Relaxed structures from a DFT study of these cases:
- (cyclopentadienyl)tris(dimethylamido)hafnium adsorbed on a full inhibitor layer of butylamine (bound by BuNH2 + OH* → C4H10N* + H2O; 4.2 per nm²) on amorphous HfO2 with 6.7 OH per nm²
- the reaction [C4H9N]H* + HfCp(NMe2)3 → [C4H9N]Hf(C5H5)(NMe2)2* + HNMe2 (HfCp(NMe2)3 = (cyclopentadienyl)tris(dimethylamido)hafnium) at a full inhibitor layer of butylamine (bound by BuNH2 + OH* → C4H10N* + H2O; 4.2 per nm²) on amorphous HfO2 with 6.7 OH per nm²
- the reaction O-H* + HfCp(NMe2)3 → O-Hf(C5H5)(NMe2)2* + HNMe2 (HfCp(NMe2)3 = (cyclopentadienyl)tris(dimethylamido)hafnium) at a full inhibitor layer of butylamine (bound by BuNH2 + OH* → C4H10N* + H2O; 4.2 per nm²) on amorphous HfO2 with 6.7 OH per nm²
- (cyclopentadienyl)tris(dimethylamido)hafnium adsorbed on a full inhibitor layer of butylamine (bound by BuNH2 + OH* → C4H10N* + H2O; 4.2 per nm²), less one molecule per cell, on amorphous HfO2 with 6.7 OH per nm²
- the reaction [C4H10N]* + HfCp(NMe2)3 → NMe2* + [C4H10N]Hf(C5H5)(NMe2)2 (HfCp(NMe2)3 = (cyclopentadienyl)tris(dimethylamido)hafnium) at a full inhibitor layer of butylamine (bound by BuNH2 + OH* → C4H10N* + H2O; 4.2 per nm²), less one molecule per cell, on amorphous HfO2 with 6.7 OH per nm²
- the reaction O-H* + HfCp(NMe2)3 → O-Hf(C5H5)(NMe2)2* + HNMe2 (HfCp(NMe2)3 = (cyclopentadienyl)tris(dimethylamido)hafnium) at a full inhibitor layer of butylamine (bound by BuNH2 + OH* → C4H10N* + H2O; 4.2 per nm²), less one molecule per cell, on amorphous HfO2 with 6.7 OH per nm²

They can include metastable forms and reference structures, such as a clean host or a free molecule. Learned potentials proposed many of the starting structures, and made any amorphous part.

A slab (C14H46Hf28N4O59), relaxed in r2SCAN+rVV10 with the first 49 atoms held:
151
Lattice="11.0452 0 0 -0.3012 10.8186 0 0 0 35" pbc="T T F"
H 3.936 6.808 6
O 4.147 7.473 6.655
H 0.503 1.544 7.021
H 2.618 3.776 7.005
O 1.034 0.885 7.479
O 1.971 3.436 7.627
H 6.892 8.544 7.691
O 1.544 9.102 7.869
O 9.528 8.735 8.066
Hf 3.057 7.979 8.209
H 4.377 10.627 8.22
O 2.018 6.307 8.3
O 4.565 9.685 8.311
O 6.901 8.257 8.61
Hf -0.088 9.996 8.559
O 10.165 4.413 8.75
Hf 2.333 1.742 8.914
O 4.261 1.958 8.916
Hf 1.026 4.792 8.981
H 6.879 6.044 8.958
O 9.872 0.572 9.287
O 6.962 5.309 9.578
O 7.571 2.533 9.751
Hf 8.725 8.243 9.782
O 1.72 0.124 9.932
Hf 5.617 9.168 10.042
O 1.548 3.061 10.13
Hf 8.717 4.309 10.109
O 3.958 7.954 10.117
Hf 5.618 2.347 10.356
O 9.403 6.454 10.389
O 10.53 9.066 10.431
O 5.564 0.263 10.567
Hf 8.797 1.012 10.78
O 7.66 9.826 10.836
O 0.983 5.385 10.872
O 5.046 4.194 10.951
O 6.887 7.56 10.973
O 9.74 2.813 11.216
Hf 6.206 5.764 11.69
O 1.466 8.172 11.661
Hf 0.733 10.249 11.7
Hf -0.152 6.857 11.828
Hf 0.517 3.438 11.92
O 7.726 4.499 11.956
O 4.279 2.079 12.061
O 6.846 1.814 12.203
Hf 3.387 7.977 12.179
O 5.192 9.052 12.168
O 9.983 0.184 12.252
O 4.172 6.12 12.349
O 1.01 1.498 12.357
O 2.795 10.193 12.54
Hf 5.15 0.291 12.631
O 10.279 5.034 12.591
Hf 4.044 3.958 12.816
O 9.405 8.105 12.791
Hf 7.373 8.68 12.752
O 2.074 4.025 13.167
O 6.734 6.885 13.461
O 6.706 10.46 13.482
Hf 7.469 3.154 13.587
O 5.794 4.314 13.636
O 0.445 9.918 13.726
O 0.397 6.855 13.896
Hf 10.79 1.073 13.99
O -0.045 3.155 14.209
O 3.005 8.124 14.246
O 8.861 1.754 14.255
O 4.473 0.055 14.54
Hf 10.242 5.134 14.575
Hf 10.152 8.616 14.736
O 8.294 4.695 14.849
Hf 2.245 10.1 14.758
O 3.855 2.786 14.864
O 7.925 8.744 14.869
H 5.679 5.025 15.017
Hf 7.897 0.16 15.132
O 1.566 1.235 15.1
O 6.55 1.895 15.059
Hf 1.889 3.351 15.12
O 3.229 5.258 15.183
Hf 1.896 6.816 15.339
Hf 7.494 6.669 15.389
O 9.611 10.527 15.372
O 9.519 6.836 15.584
O 0.75 5.015 15.836
O 5.813 5.472 15.92
O 0.958 8.626 15.851
Hf 4.842 1.46 15.957
O 6.202 10.766 16.672
N 3.067 10.734 16.824
H 9.226 2.428 16.915
H 7.206 3.25 16.974
Hf 4.158 4.965 17.024
H 6.093 9.866 17.013
H 3.606 9.917 17.122
O 2.538 3.539 17.224
O 2.783 6.656 17.222
N 7.147 7.393 17.312
H 8.668 8.814 17.43
N 5.217 3.023 17.571
H 1.123 10.46 17.642
H 9.346 0.857 17.736
H 1.787 3.955 17.668
H 2.108 1.248 17.831
C 9.52 1.932 17.847
C 2.355 0.184 17.862
C 6.647 3.281 17.909
H 6.539 6.849 17.917
H 10.602 2.058 17.953
H 9.482 6.465 18.044
H 2.579 7.099 18.048
C 8.133 8.12 18.095
H 6.77 4.3 18.298
H 4.735 2.719 18.419
H -0.207 8.516 18.418
H 4.535 7.829 18.469
H 7.015 1.281 18.623
C 9.17 7.22 18.775
C 7.242 2.31 18.921
N 4.668 5.763 18.913
H 7.657 8.76 18.858
C 8.758 2.482 19.049
H 0.7 6.27 19.089
H 8.993 3.544 19.185
C 4.611 7.155 19.324
C 10.406 7.964 19.262
H 2.666 9.545 19.314
C 2.514 10.632 19.261
H 3.796 0.268 19.461
H 8.695 6.681 19.605
C 0.413 7.02 19.834
H 6.77 2.476 19.896
H 4.932 3.912 19.916
H 5.521 7.444 19.873
H 9.105 1.972 19.952
H 3.768 7.354 20.01
H 10.128 8.71 20.016
H 0.515 10.723 20.033
C 4.987 4.984 20.098
H 1.314 7.556 20.144
C 1.817 0.237 20.332
H 1.776 1.332 20.367
H 5.997 5.205 20.48
H 0.035 6.482 20.708
H 4.283 5.207 20.915
H 1.823 9.409 21.705
C 1.846 10.502 21.711
H 2.845 10.806 22.032
H 1.436 0.025 22.464

A molecule (C13H27HfN3), relaxed in r2SCAN+rVV10:
44
C13H27HfN3
C -1.07 0.182 -4.398
C -0.426 0.214 -3.02
C 0.503 1.406 -2.832
C 1.156 1.467 -1.451
N 0.211 1.645 -0.357
H -1.668 1.08 -4.572
H -0.314 0.134 -5.186
H -1.727 -0.682 -4.515
H -1.199 0.236 -2.245
H 0.141 -0.708 -2.851
H -0.055 2.336 -3.001
H 1.292 1.377 -3.593
H 1.71 0.534 -1.281
H 1.907 2.269 -1.446
H -0.271 2.53 -0.447
Hf -0.179 0.2 1.021
C -2.299 1.592 1.415
C -2.741 0.278 1.143
C -2.279 -0.562 2.184
C -1.553 0.237 3.101
C -1.569 1.57 2.624
H -2.481 2.459 0.799
H -3.318 -0.027 0.284
H -2.441 -1.627 2.262
H -1.067 -0.109 4
H -1.083 2.414 3.091
C 1.189 -2.227 -0.264
N -0.088 -1.615 0.061
C -1.158 -2.427 -0.477
H 2.016 -1.647 0.148
H 1.255 -3.25 0.138
H 1.334 -2.302 -1.353
H -1.086 -2.513 -1.572
H -1.127 -3.452 -0.075
H -2.136 -2.005 -0.246
C 1.834 -0.914 2.957
N 1.595 0.164 2.02
C 2.652 1.149 2.064
H 1.038 -1.665 2.901
H 2.781 -1.432 2.742
H 1.888 -0.556 3.997
H 3.628 0.697 1.828
H 2.746 1.606 3.061
H 2.459 1.942 1.342
